Orthorhombic Zr4Fe2As3 from first principles

This crystal was derived from Ti4Fe2As3 (Amm2; itself a constructed crystal) by replacing Ti by Zr.

Method
r2SCAN: meta-GGA DFT (our DFT code), gave the structure
HSE06: hybrid DFT (our DFT code), relaxed for itself
PBEsol: plane-wave DFT (our DFT code), relaxed for itself

Computing times, on virtual CPUs of a shared AMD EPYC server
Method | k-points | One run
r2SCAN (our DFT code) | 9×6×6 | 3.2 min on 2 CPUs
PBEsol (our DFT code) | 9×6×6 | 2.6 min on 1 CPU
v2-sregTM (VASP) | 9×6×6 | not given
r2SCAN (our DFT code, second run) | 9×6×6 | 2.8 min on 1 CPU
HSE06 (our DFT code) | 9×6×6 | 2.5 min on 16 CPUs
PBEsol+DMFT (w2dynamics) | 10×6×6 | not given
One run is the wall time to compute the 9-atom cell from scratch, at fixed geometry with those k-points, plus any analysis of its bands, orbitals and charges, which differs between methods. DMFT's k-points and times are for primitive cells, which can have fewer atoms, and one run covers its bands and all the iterations of its loop.

r2SCAN tends to overstate a metal's moments. HSE06 tends to make a metal's bands too wide and its moments too large, so a GGA is often nearer to measurement. The density of states is a broadened average over interpolated bands, and can be 20% or more from the value at the Fermi level itself. Bulk Zr4Fe2As3 was computed with parallel spins. At its relaxed geometry under PBEsol, the lower of two antiparallel starts ends within 15 meV per magnetic atom, so the true order is left open. That test may not hold for r2SCAN, which finds much larger moments.

Structure
Orthorhombic, Amm2 (No. 38), with a = 3.659 Å, b = 12.143 Å, c = 7.020 Å
Zr 2a (0, 0, 0.990), 2b (1/2, 0, 0.346), 4d (0, 0.2068, 0.387)
Fe 4e (1/2, 0.3699, 0.211)
As 2a (0, 0, 0.614), 4e (1/2, 0.1672, 0.083)

Properties
Property | r2SCAN | HSE06 | PBEsol
Formation energy (eV/atom) | −0.812 | n/a | −0.833
Spin moment per atom (μB) | 0.46 | 0.58 | 0.30
Volume per atom (Å³) | 17.33 | n/a | 16.42
Bulk modulus (GPa) | 137 | n/a | 153
Density of states within 0.4 eV of E_F (states/eV per atom) | 0.57 | 0.37 | 0.74
Shear modulus (GPa) | 76 | n/a | 77

It has no band gap in r2SCAN, and the states at the Fermi level are mainly Zr d and Fe d. It has none in HSE06 either. Dynamical mean-field theory (PBEsol+DMFT in w2dynamics; U = 6.6 eV and J = 0.82 eV on Fe d; a static U of 2 eV on As p) describes the paramagnet at 600 K. Such results depend on U and J, and some true Mott insulators stay metals. The paramagnet is a metal whose quasiparticles are damped, so its mass enhancement is rough. It has a mass enhancement of 3.7 and unscreened d moments of up to 1.5 μB.

Stability
At 0 K, PBEsol finds no imaginary vibration at the zone centre.